Relaxed structures from a DFT study of an adatom of Pt on free-standing monolayer InSe

They can include metastable forms and reference structures, such as a clean host or a free molecule. Learned potentials proposed many of the starting structures, and made any amorphous part.

A slab (In72PtSe72, charge +2), relaxed in HSE06:
145
Lattice="24.2335 0 0 -12.1167 20.9868 0 0 0 21" pbc="T T F"
Se -8.013 16.285 7.498
Se 12.13 16.337 7.5
Se -10.102 19.802 7.498
Se 8.078 2.338 7.609
Se 12.109 2.337 7.614
Se 16.14 2.341 7.604
Se 20.181 2.341 7.617
Se -0.003 2.369 7.562
Se 4.038 2.365 7.587
Se -2.019 5.832 7.603
Se 2.021 5.841 7.604
Se 6.06 5.833 7.617
Se 10.092 5.833 7.619
Se 14.128 5.834 7.614
Se 18.168 5.836 7.607
Se -4.028 9.315 7.596
Se 0.007 9.325 7.603
Se 4.042 9.326 7.609
Se 8.076 9.325 7.617
Se 12.112 9.324 7.61
Se 16.154 9.324 7.601
Se -6.026 12.799 7.57
Se -2.001 12.814 7.593
Se 2.026 12.821 7.603
Se 6.05 12.819 7.605
Se 10.068 12.81 7.588
Se 14.157 12.805 7.571
Se -4.001 16.308 7.569
Se 0.016 16.32 7.596
Se 4.036 16.322 7.602
Se 8.045 16.308 7.563
Se -6.031 19.813 7.571
Se -2.018 19.824 7.6
Se 2.01 19.824 7.606
Se 6.043 19.828 7.617
Se 10.074 19.835 7.564
In 0.007 0.022 8.705
In 12.119 13.997 8.698
In -10.027 17.449 8.697
In 10.081 17.474 8.705
In -8.083 20.983 8.698
In 20.169 0.014 8.831
In 2.016 3.524 8.847
In -6.045 10.475 8.846
In -8.034 13.968 8.8
In -4.015 13.978 8.837
In 8.053 13.982 8.847
In -6.016 17.463 8.799
In -1.997 17.487 8.845
In 6.036 17.488 8.85
In 8.098 0.01 8.854
In 12.111 0.007 8.865
In 16.123 0.02 8.862
In -2.029 3.517 8.85
In 6.076 3.51 8.864
In 10.099 3.504 8.873
In 14.122 3.506 8.871
In 18.142 3.516 8.863
In -0.002 7.005 8.862
In 4.042 7.004 8.868
In 8.079 6.995 8.877
In 12.112 6.991 8.874
In 16.147 6.997 8.866
In 20.19 6.996 8.862
In -2.013 10.488 8.856
In 2.02 10.493 8.864
In 6.053 10.488 8.868
In 10.095 10.473 8.865
In 14.138 10.471 8.855
In 0.008 13.989 8.856
In 4.029 13.989 8.862
In 2.017 17.493 8.861
In 0.15 0.133 11.503
In 4.168 0.089 11.507
In 12.107 13.831 11.507
In 10.056 17.296 11.503
In -9.877 17.363 11.476
In 20.092 0.056 11.631
In 22.201 3.513 11.649
In -6.041 10.47 11.646
In -8.02 13.946 11.6
In -4.018 13.979 11.64
In -5.991 17.461 11.599
In -1.991 17.486 11.645
In 6.036 17.493 11.649
In 8.089 0.01 11.659
In 12.098 0.008 11.668
In 16.097 0.026 11.662
In 2.021 3.533 11.65
In 6.077 3.512 11.669
In 10.095 3.504 11.676
In 14.115 3.51 11.674
In 18.124 3.533 11.663
In -0.003 7.003 11.663
In 4.04 7.004 11.668
In 8.079 6.995 11.68
In 12.11 6.995 11.676
In 16.14 7.006 11.669
In 20.191 6.992 11.663
In -2.014 10.488 11.658
In 2.019 10.493 11.665
In 6.052 10.489 11.668
In 10.094 10.471 11.67
In 14.134 10.478 11.66
In 0.007 13.989 11.657
In 4.031 13.99 11.662
In 8.049 13.974 11.651
In 2.02 17.493 11.662
Se 0.004 2.312 12.912
Se 4.012 2.291 12.897
Se 8.066 2.325 12.93
Se 12.104 2.333 12.932
Se 16.136 2.343 12.933
Se 20.172 2.361 12.906
Se -2.016 5.818 12.919
Se 2.018 5.827 12.924
Se 6.049 5.825 12.933
Se 10.092 5.833 12.937
Se 14.128 5.84 12.932
Se 18.164 5.848 12.928
Se -4.031 9.318 12.917
Se 0.002 9.324 12.922
Se 4.039 9.328 12.929
Se 8.078 9.339 12.933
Se 12.117 9.341 12.931
Se 16.153 9.349 12.919
Se -6.042 12.805 12.895
Se -2.014 12.822 12.91
Se 2.023 12.825 12.921
Se 6.06 12.829 12.925
Se 10.12 12.87 12.898
Se 14.123 12.886 12.868
Se -7.98 16.266 12.878
Se -4.013 16.319 12.895
Se 0.011 16.321 12.917
Se 4.05 16.326 12.919
Se 8.097 16.332 12.913
Se 12.271 16.543 12.944
Se -10.206 19.579 12.946
Se -6.119 19.803 12.866
Se -2.041 19.812 12.919
Se 1.996 19.821 12.927
Se 6.018 19.826 12.906
Pt 11.604 18.954 13.04
Se 9.682 20.057 13.502

A slab (In72PtSe72, charge +1, net moment 1 μB), relaxed in HSE06:
145
Lattice="24.2335 0 0 -12.1167 20.9868 0 0 0 21" pbc="T T F"
Se 8.047 16.305 7.549
Se 12.1 16.326 7.536
Se 10.092 19.805 7.537
Se 4.042 2.324 7.625
Se 8.086 2.337 7.586
Se 12.122 2.334 7.59
Se 16.158 2.335 7.587
Se 20.198 2.347 7.585
Se 0.001 2.366 7.554
Se -2.021 5.836 7.592
Se 2.02 5.828 7.595
Se 6.06 5.83 7.588
Se 10.102 5.832 7.589
Se 14.14 5.831 7.591
Se 18.175 5.831 7.594
Se -4.04 9.327 7.591
Se -0.004 9.325 7.59
Se 4.032 9.319 7.585
Se 8.077 9.325 7.582
Se 12.12 9.327 7.585
Se 16.157 9.327 7.593
Se -6.053 12.821 7.59
Se -2.022 12.823 7.589
Se 2.01 12.819 7.585
Se 6.041 12.812 7.572
Se 10.084 12.814 7.57
Se 14.15 12.821 7.582
Se -8.048 16.309 7.552
Se -4.039 16.325 7.594
Se -0.009 16.322 7.586
Se 4.02 16.315 7.573
Se -10.097 19.823 7.608
Se -6.063 19.829 7.625
Se -2.017 19.822 7.588
Se 2.018 19.822 7.584
Se 6.043 19.815 7.572
In 8.1 0.015 8.849
In 12.12 0.004 8.843
In 16.144 0.006 8.839
In 24.206 0.033 8.754
In -2.017 3.513 8.84
In 2.018 3.508 8.849
In 6.082 3.508 8.849
In 10.106 3.503 8.845
In 14.138 3.501 8.846
In 18.166 3.504 8.846
In -4.043 7.001 8.848
In 0 7.001 8.847
In 4.043 6.995 8.847
In 8.082 6.995 8.842
In 12.121 6.994 8.845
In 16.155 6.995 8.849
In -6.056 10.489 8.847
In -2.021 10.493 8.846
In 2.016 10.49 8.843
In 6.052 10.483 8.835
In 10.096 10.48 8.836
In 14.137 10.483 8.843
In -8.064 13.986 8.837
In -4.034 13.989 8.846
In -0.004 13.99 8.843
In 4.027 13.984 8.834
In 8.055 13.975 8.818
In 12.111 13.989 8.768
In -6.049 17.483 8.848
In -2.017 17.493 8.847
In 2.008 17.489 8.836
In 6.034 17.477 8.82
In 10.062 17.468 8.776
In 14.15 17.45 8.752
In 8.074 20.983 8.769
In 4.039 0 8.867
In 24.083 0.129 11.549
In 14.171 17.297 11.547
In 8.125 0.02 11.647
In 12.133 0.005 11.644
In 16.154 0.005 11.639
In 20.154 0.025 11.57
In -2.022 3.525 11.644
In 2.027 3.508 11.649
In 6.098 3.526 11.647
In 10.114 3.507 11.646
In 14.142 3.502 11.646
In 18.17 3.502 11.647
In -4.043 7.003 11.647
In 0.001 7.002 11.647
In 4.044 6.994 11.647
In 8.089 7.005 11.642
In 12.123 6.998 11.645
In -6.056 10.489 11.646
In -2.02 10.494 11.646
In 2.016 10.491 11.642
In 6.049 10.479 11.634
In 10.099 10.487 11.637
In 14.136 10.488 11.644
In 12.114 13.942 11.569
In -8.058 13.977 11.641
In -4.033 13.99 11.645
In -0.004 13.99 11.642
In 4.027 13.984 11.634
In 8.044 13.96 11.617
In 9.969 17.414 11.566
In -6.045 17.492 11.647
In -2.018 17.494 11.647
In 2.004 17.488 11.635
In 6.017 17.475 11.619
In 4.091 0.028 11.667
In 16.155 6.996 11.65
Se -0.005 2.337 12.924
Se 8.097 2.343 12.909
Se 12.128 2.334 12.901
Se 16.162 2.329 12.902
Se 20.21 2.308 12.883
Se 4.066 2.368 12.897
Se -2.022 5.836 12.905
Se 2.018 5.828 12.903
Se 6.071 5.847 12.906
Se 10.105 5.838 12.9
Se 14.139 5.832 12.904
Se 18.179 5.826 12.904
Se -4.04 9.329 12.905
Se -0.002 9.328 12.902
Se 4.034 9.322 12.899
Se 8.081 9.339 12.895
Se 12.117 9.335 12.9
Se 16.154 9.334 12.903
Se -6.056 12.823 12.903
Se -2.021 12.825 12.902
Se 2.015 12.823 12.896
Se 6.044 12.808 12.889
Se 10.103 12.847 12.87
Se 14.122 12.851 12.881
Se -8.076 16.318 12.921
Se -4.041 16.323 12.902
Se -0.006 16.322 12.899
Se 4.019 16.319 12.89
Se 8.009 16.281 12.888
Pt 12.548 18.905 12.894
Se -6.011 19.826 12.896
Se -1.996 19.823 12.907
Se 2.034 19.817 12.897
Se 6.085 19.815 12.871
Se 11.989 16.337 12.958
Se 10.046 19.701 12.961
Se -9.749 20.018 13.464

A slab (In72PtSe72, charge -1, net moment 1 μB), relaxed in r2SCAN+rVV10:
145
Lattice="24.0428 0 0 -12.0214 20.8217 0 0 0 21" pbc="T T F"
Se 0.019 2.415 7.473
Se 9.977 19.591 7.54
Se 7.997 2.308 7.582
Se 12.018 2.302 7.575
Se 16.036 2.305 7.565
Se 20.056 2.295 7.6
Se -2.002 5.817 7.573
Se 2.012 5.803 7.589
Se 6.001 5.772 7.587
Se 10.013 5.772 7.568
Se 14.027 5.772 7.561
Se 18.041 5.776 7.561
Se 8.01 9.248 7.578
Se 12.021 9.241 7.571
Se 16.033 9.249 7.57
Se -4.009 9.273 7.57
Se 0.003 9.28 7.583
Se 4.011 9.27 7.584
Se -6.022 12.741 7.589
Se -2.011 12.745 7.593
Se 2.011 12.744 7.597
Se 6.022 12.739 7.597
Se 10.024 12.719 7.601
Se 14.017 12.719 7.598
Se -4.032 16.204 7.61
Se -0.002 16.206 7.6
Se 4.027 16.205 7.608
Se -10.028 19.632 7.621
Se -6.029 19.652 7.619
Se -2.014 19.662 7.587
Se 2.006 19.66 7.583
Se 6.027 19.658 7.634
Se 3.981 2.289 7.661
Se -8.072 16.221 7.712
Se 8.062 16.209 7.7
Se 12.027 16.205 7.731
In 23.971 0.071 8.733
In -1.97 3.485 8.831
In 10.007 3.457 8.847
In 14.031 3.458 8.84
In 18.041 3.462 8.845
In 8.01 6.93 8.847
In 12.021 6.925 8.839
In 16.035 6.929 8.835
In -4.011 6.956 8.842
In -6.015 10.422 8.85
In 16.028 0 8.863
In 1.977 3.482 8.898
In 6.001 3.46 8.881
In 0.008 6.96 8.855
In 4.009 6.954 8.861
In -2.008 10.426 8.856
In 2.009 10.426 8.863
In 6.017 10.421 8.86
In 10.019 10.398 8.854
In 14.025 10.398 8.851
In -4.022 13.892 8.877
In -0.002 13.892 8.869
In 4.02 13.892 8.88
In 8.03 13.866 8.906
In 12.022 13.856 8.913
In 16.013 13.869 8.898
In 6.022 17.349 8.925
In -6.023 17.36 8.93
In -2.019 17.354 8.873
In 2.012 17.353 8.873
In -8.052 20.784 8.948
In -4.025 20.816 8.868
In -0.005 20.81 8.856
In 8.064 20.799 8.885
In 10.043 17.388 9.028
In -10.048 17.402 9.05
In 0.606 0.422 11.399
In 16.034 -0.001 11.643
In -1.975 3.498 11.619
In 10.013 3.456 11.631
In 14.034 3.455 11.624
In 18.047 3.459 11.626
In 8.012 6.926 11.631
In 12.024 6.914 11.622
In 16.039 6.917 11.619
In -4.009 6.956 11.623
In 0.003 6.978 11.641
In 4.023 6.977 11.644
In -6.006 10.406 11.634
In -2.01 10.432 11.64
In 2.008 10.432 11.648
In 6.018 10.422 11.644
In 10.013 10.368 11.638
In 14.034 10.366 11.635
In -4.033 20.819 11.649
In -0.004 20.81 11.64
In 3.793 0.021 11.742
In 6.009 3.469 11.662
In 2.006 3.561 11.693
In 12.02 13.773 11.693
In 16.028 13.841 11.674
In -4.024 13.897 11.663
In -0.002 13.895 11.652
In 4.021 13.894 11.666
In 8.029 13.861 11.684
In 6.054 17.349 11.706
In -6.061 17.375 11.713
In -2.022 17.356 11.659
In 2.016 17.354 11.658
In 8.125 20.797 11.673
In 10.148 17.439 11.828
In 13.911 17.403 11.856
Se 8.023 2.316 12.925
Se 12.027 2.31 12.902
Se 16.037 2.318 12.909
Se 20.061 2.334 12.887
Se -2.009 5.822 12.896
Se 6.013 5.798 12.921
Se 10.021 5.771 12.903
Se 14.032 5.768 12.896
Se 18.042 5.776 12.898
Se 2.017 5.889 12.948
Se 8.006 9.228 12.915
Se 12.024 9.213 12.906
Se 16.045 9.218 12.903
Se -4.005 9.259 12.912
Se -0.005 9.291 12.917
Se 4.014 9.284 12.924
Se -5.996 12.692 12.939
Se -2.007 12.739 12.923
Se 2.003 12.741 12.926
Se 6.005 12.713 12.943
Se -8.023 16.121 12.944
Se -4.017 16.203 12.944
Se -0.002 16.207 12.924
Se 4.01 16.201 12.947
Se 8.041 16.152 12.94
Se -6.032 19.715 12.918
Se -2.008 19.673 12.922
Se 2.003 19.671 12.923
Se 6.019 19.698 12.906
Se 4.005 2.381 12.962
Se -0.007 2.463 12.992
Se 9.998 12.638 12.957
Se 14.047 12.638 12.951
Pt 12.084 19.288 12.974
Se 12.007 15.986 13.075
Se 9.715 19.566 13.348
Se -9.609 19.422 13.527

A slab (In72PtSe72, charge -2), relaxed in r2SCAN+rVV10:
145
Lattice="24.0428 0 0 -12.0214 20.8217 0 0 0 21" pbc="T T F"
Se 0.029 2.385 7.429
Se -5.976 19.613 7.4
Se 9.953 19.573 7.397
Se 7.985 2.305 7.489
Se 12.015 2.301 7.465
Se 16.035 2.303 7.46
Se 20.064 2.295 7.508
Se -1.996 5.81 7.485
Se 2.011 5.777 7.53
Se 5.997 5.773 7.499
Se 10.008 5.77 7.462
Se 14.026 5.771 7.453
Se 18.044 5.774 7.456
Se 12.019 9.242 7.466
Se 16.032 9.247 7.463
Se -4.005 9.269 7.469
Se 0.008 9.268 7.494
Se 4.01 9.263 7.497
Se 8.009 9.251 7.478
Se -6.021 12.739 7.478
Se -2.006 12.736 7.492
Se 2.014 12.739 7.501
Se 6.024 12.738 7.504
Se 10.025 12.725 7.501
Se 14.015 12.721 7.491
Se -4.028 16.189 7.502
Se 0.003 16.2 7.491
Se 4.029 16.202 7.509
Se -2.006 19.661 7.479
Se 2.006 19.659 7.479
Se 6.018 19.657 7.531
Se 3.976 2.279 7.57
Se -8.091 16.237 7.643
Se 8.068 16.207 7.618
Se -10.03 19.675 7.631
Se 12.043 16.222 7.663
In 9.997 3.449 8.739
In 14.026 3.454 8.73
In 18.047 3.456 8.741
In -4.005 6.949 8.743
In 8.006 6.929 8.747
In 12.017 6.922 8.73
In 16.036 6.926 8.725
In -6.014 10.424 8.741
In 10.019 10.405 8.75
In 14.025 10.404 8.743
In -4.058 20.786 8.745
In 16.027 -0.002 8.763
In 23.893 0.042 8.765
In 5.973 3.447 8.789
In -1.953 3.473 8.753
In 0.014 6.946 8.776
In 4.003 6.942 8.782
In -2.003 10.42 8.757
In 2.009 10.421 8.772
In 6.016 10.419 8.765
In -4.021 13.888 8.773
In -0.001 13.891 8.766
In 4.022 13.892 8.783
In 8.033 13.866 8.817
In 12.026 13.868 8.815
In 16.014 13.877 8.791
In -6.017 17.391 8.809
In -2.021 17.352 8.76
In 2.011 17.352 8.768
In 6.024 17.352 8.829
In -0.008 20.808 8.75
In 8.08 20.783 8.772
In 1.989 3.434 8.856
In 10.05 17.419 8.936
In -7.927 20.754 8.92
In -10.047 17.448 9.015
In 0.73 0.415 11.366
In 10.003 3.447 11.521
In 14.027 3.45 11.514
In -1.962 3.489 11.539
In 18.047 3.456 11.521
In 8.009 6.93 11.529
In 12.018 6.91 11.512
In 16.038 6.913 11.508
In -4.004 6.952 11.524
In -6.003 10.405 11.525
In -2.011 10.436 11.541
In 6.02 10.43 11.55
In 10.011 10.374 11.533
In 14.035 10.368 11.526
In -2.032 17.36 11.545
In -4.116 20.795 11.535
In -0.027 20.809 11.533
In 4.005 20.818 11.541
In 5.991 3.467 11.572
In 0.003 6.975 11.562
In 4.018 6.977 11.565
In 2.008 10.435 11.557
In 12.022 13.771 11.592
In 16.038 13.837 11.564
In -4.031 13.904 11.558
In -0.005 13.901 11.55
In 4.023 13.901 11.569
In 8.039 13.878 11.595
In -6.078 17.422 11.6
In 2.013 17.356 11.555
In 6.061 17.358 11.61
In 8.137 20.792 11.563
In 3.588 0.085 11.707
In 2.015 3.541 11.656
In 10.19 17.495 11.742
In 13.911 17.416 11.827
Se 8.021 2.303 12.805
Se 12.021 2.31 12.795
Se 16.028 2.321 12.802
Se 20.048 2.331 12.782
Se -2.018 5.83 12.81
Se 6.023 5.811 12.828
Se 10.019 5.767 12.794
Se 14.029 5.766 12.785
Se 18.036 5.777 12.792
Se 8.01 9.234 12.814
Se 12.024 9.211 12.795
Se 16.045 9.214 12.791
Se -4.007 9.259 12.809
Se -0.008 9.303 12.827
Se 4.018 9.298 12.834
Se 14.054 12.632 12.846
Se -5.99 12.68 12.836
Se -2.009 12.746 12.819
Se 6.008 12.723 12.847
Se 2.002 12.751 12.827
Se -7.992 16.098 12.838
Se -4.026 16.212 12.823
Se -0.008 16.213 12.818
Se 4.009 16.208 12.846
Se 8.058 16.175 12.833
Se -6.093 19.728 12.836
Se -2.04 19.679 12.794
Se 1.987 19.674 12.816
Se 6.009 19.705 12.804
Se -0.024 2.477 12.936
Se 2.014 5.911 12.88
Se 10 12.633 12.862
Se 4.036 2.433 12.951
Se 11.995 15.961 12.984
Pt 12.068 19.298 12.968
Se 9.69 19.594 13.28
Se -9.635 19.295 13.603

A slab (In72PtSe72, charge -2), relaxed in r2SCAN+rVV10:
145
Lattice="24.0428 0 0 -12.0214 20.8217 0 0 0 21" pbc="T T F"
Se 0.028 2.383 7.422
Se 14.024 5.771 7.447
Se -5.973 19.609 7.378
Se 9.96 19.579 7.407
Se 3.975 2.28 7.548
Se 7.984 2.303 7.48
Se 12.014 2.3 7.458
Se 16.034 2.303 7.454
Se 20.063 2.294 7.503
Se -1.997 5.808 7.477
Se 2.011 5.777 7.519
Se 5.998 5.775 7.489
Se 10.008 5.769 7.455
Se 18.043 5.773 7.451
Se 12.019 9.241 7.461
Se 16.031 9.247 7.457
Se -4.006 9.268 7.463
Se 0.007 9.269 7.485
Se 4.011 9.265 7.488
Se 8.009 9.252 7.471
Se -6.022 12.738 7.472
Se -2.007 12.736 7.486
Se 2.016 12.739 7.494
Se 6.028 12.74 7.499
Se 10.027 12.728 7.499
Se 14.013 12.721 7.487
Se -4.028 16.187 7.495
Se 0.005 16.199 7.484
Se 4.033 16.203 7.503
Se -2.006 19.659 7.471
Se 2.005 19.658 7.472
Se 6.022 19.658 7.531
Se -8.092 16.235 7.642
Se 8.074 16.211 7.618
Se -10.02 19.673 7.622
Se 12.046 16.227 7.673
In 9.995 3.448 8.731
In -1.953 3.472 8.747
In 14.025 3.453 8.724
In 18.046 3.455 8.735
In -4.005 6.947 8.736
In 8.005 6.929 8.739
In 12.015 6.921 8.724
In 16.034 6.925 8.72
In -6.014 10.423 8.735
In 10.019 10.405 8.745
In 14.024 10.404 8.738
In -4.062 20.782 8.733
In -0.009 20.807 8.743
In 23.914 0.041 8.752
In 1.995 3.435 8.841
In 5.969 3.446 8.774
In 0.013 6.946 8.765
In 4.004 6.943 8.77
In -2.004 10.419 8.751
In 2.01 10.421 8.764
In 6.017 10.42 8.759
In -4.022 13.888 8.767
In -0.001 13.89 8.759
In 4.023 13.892 8.777
In 8.036 13.869 8.814
In 12.028 13.868 8.817
In 16.013 13.875 8.787
In -6.016 17.395 8.799
In -2.02 17.35 8.751
In 2.013 17.352 8.761
In 6.027 17.351 8.826
In 4.004 20.819 8.756
In 8.081 20.786 8.777
In 10.052 17.422 8.945
In -7.911 20.758 8.915
In -10.041 17.455 9.019
In 0.712 0.392 11.366
In 9.999 3.444 11.513
In 14.025 3.449 11.508
In -1.964 3.488 11.533
In 18.046 3.454 11.516
In -4.005 6.95 11.517
In 8.007 6.928 11.521
In 12.017 6.908 11.506
In 16.037 6.912 11.503
In -6.003 10.402 11.519
In -2.012 10.436 11.535
In 2.007 10.434 11.548
In 6.019 10.428 11.543
In 10.01 10.371 11.528
In 14.035 10.366 11.521
In -0.005 13.9 11.543
In -2.033 17.359 11.536
In 2.012 17.356 11.548
In -4.13 20.791 11.523
In -0.033 20.807 11.525
In 3.999 20.818 11.534
In 2.017 3.54 11.643
In 5.986 3.463 11.558
In 0.001 6.976 11.551
In 4.019 6.976 11.554
In 12.023 13.769 11.593
In 16.039 13.83 11.56
In -4.033 13.905 11.552
In 4.022 13.9 11.563
In 8.04 13.876 11.592
In -6.081 17.424 11.591
In 6.062 17.355 11.607
In 8.138 20.795 11.568
In 3.561 0.083 11.704
In 13.918 17.418 11.833
In 10.192 17.499 11.753
Se 8.015 2.299 12.792
Se 12.019 2.309 12.788
Se 16.027 2.32 12.797
Se 20.048 2.336 12.782
Se -2.016 5.829 12.803
Se 6.021 5.807 12.817
Se 10.017 5.763 12.787
Se 14.028 5.765 12.779
Se 18.036 5.775 12.786
Se 8.008 9.231 12.808
Se 12.023 9.208 12.79
Se 16.045 9.212 12.786
Se -4.006 9.256 12.802
Se -0.009 9.301 12.818
Se 4.016 9.295 12.825
Se 14.055 12.628 12.844
Se -5.988 12.676 12.832
Se -2.011 12.746 12.811
Se 2.001 12.749 12.82
Se 6.007 12.721 12.84
Se -7.985 16.091 12.832
Se -4.029 16.214 12.814
Se -0.009 16.212 12.81
Se 4.008 16.207 12.84
Se 8.057 16.172 12.833
Se -6.113 19.73 12.825
Se -2.049 19.679 12.783
Se 1.982 19.673 12.81
Se 6.005 19.705 12.796
Se 4.032 2.434 12.942
Se -0.02 2.469 12.92
Se 2.012 5.908 12.864
Se 9.998 12.629 12.859
Se 11.999 15.96 12.984
Pt 12.056 19.299 12.993
Se 9.679 19.595 13.294
Se -9.645 19.281 13.622

A slab (In72PtSe72, charge -2), relaxed in r2SCAN+rVV10:
145
Lattice="24.0428 0 0 -12.0214 20.8217 0 0 0 21" pbc="T T F"
Se -0.043 2.422 7.392
Se 7.957 16.197 7.405
Se -9.967 19.607 7.426
Se 3.98 2.302 7.508
Se 8.003 2.313 7.458
Se 12.016 2.318 7.465
Se 16.034 2.329 7.493
Se 1.995 5.788 7.529
Se 6 5.788 7.461
Se 10.008 5.794 7.456
Se 14.016 5.796 7.468
Se 18.03 5.781 7.503
Se -4.002 9.24 7.505
Se -0.004 9.236 7.508
Se 4.003 9.262 7.479
Se 8.009 9.271 7.469
Se 12.015 9.274 7.466
Se 16.029 9.266 7.481
Se -6.004 12.721 7.499
Se -1.996 12.713 7.502
Se 2.008 12.723 7.493
Se 6.012 12.735 7.484
Se 14.022 12.747 7.502
Se 10.026 12.759 7.494
Se -8.025 16.196 7.531
Se -3.997 16.186 7.495
Se 0.014 16.196 7.494
Se 4.017 16.22 7.507
Se -5.989 19.65 7.486
Se -1.99 19.66 7.471
Se 2.023 19.671 7.479
Se -2.019 5.734 7.616
Se 12.005 16.247 7.577
Se 6.085 19.712 7.644
Se 10.039 19.681 7.632
Se 20.051 2.285 7.667
In 8.022 -0.001 8.744
In 12.036 0 8.743
In 5.993 3.469 8.741
In 10.004 3.476 8.728
In 14.022 3.478 8.745
In 8.001 6.952 8.733
In 12.01 6.958 8.733
In 10.011 10.445 8.743
In 16.034 0.019 8.793
In 0.12 0.118 8.763
In 1.94 3.44 8.771
In 18.021 3.478 8.82
In -0.006 6.933 8.826
In 4.008 6.949 8.762
In 16.023 6.947 8.752
In 20.015 6.935 8.817
In -6.005 10.407 8.768
In -2.001 10.397 8.783
In 2.001 10.407 8.768
In 6.005 10.43 8.753
In 14.02 10.43 8.751
In -8.01 13.889 8.783
In -4.001 13.876 8.773
In 0.01 13.882 8.768
In 4.017 13.9 8.763
In 8.011 13.949 8.751
In 12.02 13.931 8.793
In -6.013 17.342 8.775
In 6.051 17.341 8.815
In -1.995 17.352 8.759
In 2.019 17.365 8.775
In -8.036 20.779 8.753
In -1.956 3.412 8.936
In 9.915 17.324 8.924
In -10.041 17.388 8.858
In 8.115 20.802 9.015
In 12.014 19.99 11.364
In 12.013 0 11.527
In 5.991 3.469 11.521
In 9.991 3.479 11.511
In 13.985 3.487 11.528
In 4.006 6.947 11.54
In 7.996 6.952 11.517
In 11.998 6.962 11.515
In 16 6.97 11.535
In 6.013 10.444 11.535
In 10.006 10.44 11.525
In 14.019 10.426 11.533
In 4.029 13.905 11.548
In 8.046 13.994 11.542
In -1.977 17.35 11.543
In -8.017 20.781 11.539
In -3.997 20.818 11.525
In 15.985 0.018 11.566
In 1.917 3.374 11.563
In 17.94 3.528 11.597
In -0.021 6.896 11.607
In 20.021 6.924 11.594
In -5.998 10.398 11.552
In -1.993 10.392 11.569
In 2.003 10.403 11.555
In -7.988 13.858 11.566
In -3.988 13.87 11.558
In 0.02 13.879 11.551
In 12.029 13.904 11.577
In -5.981 17.337 11.561
In 2.038 17.365 11.56
In 6.11 17.378 11.607
In 22.081 3.247 11.744
In -9.963 17.314 11.659
In 10.304 17.684 11.709
In 20.148 0.067 11.826
Se 4.018 2.297 12.783
Se 8.007 2.318 12.793
Se 11.981 2.323 12.793
Se 15.936 2.339 12.848
Se -2.042 5.757 12.83
Se 2.038 5.764 12.798
Se 6.017 5.784 12.804
Se 10.002 5.793 12.787
Se 13.987 5.807 12.798
Se 0.011 9.248 12.845
Se -4.005 9.26 12.847
Se 4.022 9.266 12.817
Se 8.011 9.259 12.798
Se 12.007 9.266 12.798
Se 16.014 9.273 12.817
Se -5.977 12.699 12.835
Se -1.98 12.717 12.828
Se 2.023 12.724 12.818
Se 10.006 12.728 12.811
Se 14.043 12.706 12.832
Se 6.041 12.751 12.797
Se -3.961 16.183 12.827
Se 0.023 16.193 12.819
Se 4.034 16.206 12.825
Se 8.113 16.24 12.843
Se -5.963 19.659 12.811
Se -1.999 19.667 12.811
Se 1.955 19.673 12.839
Se 5.914 19.699 12.84
Se 17.963 5.85 12.863
Se -7.909 16.128 12.879
Se -9.864 19.613 12.937
Pt 22.702 0.722 12.977
Se 19.851 2.453 12.987
Se 12.11 16.117 12.952
Se 0.105 2.632 13.286
Se 9.501 19.519 13.608
